Relaxed structures: Fm-3m Co(100) on R-3m B6O(01-12)

9 cells of Co(100) on 2 of B6O(01-12), with [01-1] along [2-201]; the film is strained by +2.3% and −2.3% in the plane and +0.0% along its normal. The learned potential PET-MAD placed the film on the substrate, for up to three pairs of terminations. DFT then relaxed up to 6 Å on each side of the interface, with the rest of the substrate held and the rest of the film rigid, and the same atoms of each slab alone.

The strained slab of Fm-3m Co(100) alone (Co63), relaxed in r2SCAN+rVV10:
63
Lattice="5.1304 5.3727 0 -5.1304 5.3727 0 0 0 24" pbc="T T F"
Co -0.73 2.728 6.75
Co -2.441 4.519 6.75
Co 0.98 4.519 6.75
Co -4.151 6.31 6.75
Co -0.73 6.31 6.75
Co 2.69 6.31 6.75
Co -2.441 8.101 6.75
Co 0.98 8.101 6.75
Co -0.73 9.892 6.75
Co -0.73 0.937 8.467
Co -2.441 2.728 8.467
Co 0.98 2.728 8.467
Co -4.151 4.519 8.467
Co -0.73 4.519 8.467
Co 2.69 4.519 8.467
Co -2.44 6.31 8.467
Co 0.98 6.31 8.467
Co -0.73 8.101 8.467
Co -0.73 2.728 10.239
Co -2.441 4.519 10.239
Co 0.98 4.519 10.239
Co -4.151 6.31 10.239
Co -0.73 6.31 10.239
Co 2.69 6.31 10.239
Co -2.441 8.101 10.239
Co 0.98 8.101 10.239
Co -0.73 9.892 10.239
Co -0.73 0.937 12
Co -2.441 2.728 12
Co 0.98 2.728 12
Co -4.151 4.519 12
Co -0.73 4.519 12
Co 2.69 4.519 12
Co -2.44 6.31 12
Co 0.98 6.31 12
Co -0.73 8.101 12
Co -0.73 2.728 13.752
Co -2.441 4.519 13.752
Co 0.98 4.519 13.752
Co -4.151 6.31 13.752
Co -0.73 6.31 13.752
Co 2.69 6.31 13.752
Co -2.441 8.101 13.752
Co 0.98 8.101 13.752
Co -0.73 9.892 13.752
Co -0.73 0.937 15.504
Co -2.441 2.728 15.504
Co 0.98 2.728 15.504
Co -4.151 4.519 15.504
Co -0.73 4.519 15.504
Co 2.69 4.519 15.504
Co -2.44 6.31 15.504
Co 0.98 6.31 15.504
Co -0.73 8.101 15.504
Co -0.73 2.728 17.255
Co -2.441 4.519 17.255
Co 0.98 4.519 17.255
Co -4.151 6.31 17.255
Co -0.73 6.31 17.255
Co 2.69 6.31 17.255
Co -2.441 8.101 17.255
Co 0.98 8.101 17.255
Co -0.73 9.892 17.255
